Relaxed structures: GaAs/Zn0.8125Mg0.1875S0.1875Se0.8125 on GaAs(110)

Each layer is strained to the substrate's lattice, and an alloy is one quasirandom cell.

Bulk Zn0.8125Mg0.1875S0.1875Se0.8125, strained in its (110) plane (Zn0.8125Mg0.1875S0.1875Se0.8125), relaxed in r2SCAN+rVV10:
{"group": "Pm", "cell": {"a": 7.993, "b": 7.992, "c": 11.302, "beta": 90.0}, "sites": [["Mg", "1a", 0.3855, 0, 0.9928], ["Mg", "1a", 0.3856, 0, 0.4976], ["Mg", "1b", 0.375, 0.5, 0.5032], ["S", "1a", 0.633, 0, 0.3701], ["S", "1a", 0.6355, 0, 0.8703], ["S", "1b", 0.626, 0.5, 0.8769], ["Se", "1a", 0.1168, 0, 0.8728], ["Se", "1a", 0.119, 0, 0.371], ["Se", "1b", 0.1174, 0.5, 0.3711], ["Se", "1b", 0.1237, 0.5, 0.8778], ["Se", "1b", 0.631, 0.5, 0.3715], ["Se", "2c", 0.3777, 0.2544, 0.1275], ["Se", "2c", 0.3791, 0.2481, 0.6373], ["Se", "2c", 0.8703, 0.2488, 0.1207], ["Se", "2c", 0.8711, 0.2496, 0.6248], ["Zn", "1a", 0.8672, 0, 0.9952], ["Zn", "1a", 0.8675, 0, 0.4958], ["Zn", "1b", 0.3841, 0.5, 0.998], ["Zn", "1b", 0.8659, 0.5, 0.9968], ["Zn", "1b", 0.8736, 0.5, 0.5005], ["Zn", "2c", 0.1196, 0.2512, 0.7509], ["Zn", "2c", 0.1197, 0.2507, 0.2453], ["Zn", "2c", 0.6283, 0.2437, 0.2525], ["Zn", "2c", 0.6309, 0.2526, 0.7606]]}

A superlattice of the two layers (32 As, 32 Ga, 6 Mg, 6 S, 26 Se and 26 Zn atoms), relaxed in r2SCAN:
128
Lattice="7.9917 0 0 0 11.302 0 0 0 31.97" pbc="T T T"
As 2.005 4.289 0.986
As 5.987 4.289 0.986
As 1.997 9.942 1.003
As 5.995 9.942 1.003
Ga 0 0.016 1.106
Ga 3.996 0.016 1.069
Ga 0 5.67 1.068
Ga 3.996 5.677 1.1
As 0 1.513 3.026
As 3.996 1.513 3.001
Ga 1.997 2.928 3.009
Ga 5.994 2.928 3.009
As 0 7.153 3.009
As 3.996 7.16 3.029
Ga 1.997 8.57 3.015
Ga 5.995 8.57 3.015
Ga 0 0.088 5.017
Ga 3.996 0.088 5.001
As 1.998 4.324 5.019
As 5.994 4.324 5.019
Ga 0 5.737 5.011
Ga 3.996 5.736 5.019
As 1.997 9.976 5.018
As 5.994 9.976 5.018
As 0 1.5 7.013
As 3.996 1.497 7.006
Ga 1.998 2.911 7.015
Ga 5.993 2.911 7.015
As 0 7.151 7.01
As 3.996 7.151 7.011
Ga 1.998 8.564 7.016
Ga 5.993 8.564 7.016
Ga 0 0.087 9.008
Ga 3.996 0.087 9.009
As 1.998 4.324 9.012
As 5.993 4.324 9.012
Ga 0 5.737 9.009
Ga 3.996 5.736 9.005
As 1.997 9.977 9.013
As 5.994 9.977 9.013
As 0 1.498 11.003
As 3.996 1.496 11.011
Ga 1.998 2.911 11.011
Ga 5.994 2.911 11.011
As 0 7.149 11.007
As 3.996 7.152 10.993
Ga 1.998 8.563 11.009
Ga 5.994 8.563 11.009
Ga 0 0.091 13.003
Ga 3.996 0.094 13.02
As 2.001 4.337 13.002
As 5.991 4.337 13.002
Ga 0 5.747 13.013
Ga 3.996 5.755 12.994
As 1.998 9.98 13.007
As 5.994 9.98 13.006
Ga 1.997 2.843 14.926
Ga 5.995 2.843 14.926
Ga 1.996 8.491 14.938
Ga 5.996 8.491 14.938
As 0 1.463 15.007
As 3.996 1.46 15.042
As 0 7.102 15.039
As 3.996 7.106 15.013
Zn 3.996 5.62 16.91
Zn 0 0.048 16.955
Zn 3.996 0.032 17
Se 1.99 4.178 17.019
Se 6.002 4.178 17.019
Zn 0 5.683 16.996
Se 1.989 9.878 17
Se 6.002 9.878 16.999
S 0 1.362 18.894
Zn 2.016 2.604 18.927
Zn 5.975 2.604 18.927
S 0 7.042 18.924
Se 3.996 7.011 18.914
Zn 1.953 8.36 18.929
Zn 6.039 8.36 18.929
S 3.996 1.3 18.982
Se 1.981 4.023 20.92
Se 6.011 4.023 20.92
Mg 0 5.597 20.89
Se 2.037 9.773 20.931
Se 5.955 9.773 20.931
Zn 3.996 11.238 20.905
Mg 0 11.277 20.888
Mg 3.996 5.527 20.961
Se 0 1.347 23.023
Se 3.996 1.301 22.974
Zn 2.004 2.731 22.989
Zn 5.988 2.731 22.989
Se 0 7.02 23.012
Se 3.996 7.012 23.021
Zn 2.005 8.437 22.987
Zn 5.987 8.437 22.987
Se 1.993 4.148 24.984
Se 5.999 4.148 24.984
Zn 0 5.608 25.023
Zn 3.996 5.554 24.979
Se 1.99 9.847 24.983
Se 6.002 9.847 24.983
Zn 3.996 11.249 25.03
Zn 0 11.269 25.026
S 3.996 1.307 26.943
S 0 1.367 26.889
Zn 2.015 2.615 26.91
Zn 5.977 2.615 26.91
S 0 7.032 26.894
Se 3.996 7.008 26.924
Zn 1.951 8.361 26.92
Zn 6.041 8.361 26.92
Se 1.979 4.016 28.911
Se 6.013 4.016 28.911
Mg 0 5.589 28.865
Se 2.033 9.775 28.918
Se 5.959 9.775 28.918
Zn 3.996 11.232 28.864
Mg 0 11.286 28.89
Mg 3.996 5.516 28.969
Se 3.996 1.336 30.93
Se 0 1.392 31.03
Zn 2.014 2.815 31.045
Zn 5.978 2.815 31.045
Se 0 7.061 30.977
Se 3.996 7.053 31.018
Zn 2.004 8.518 31.034
Zn 5.987 8.518 31.034
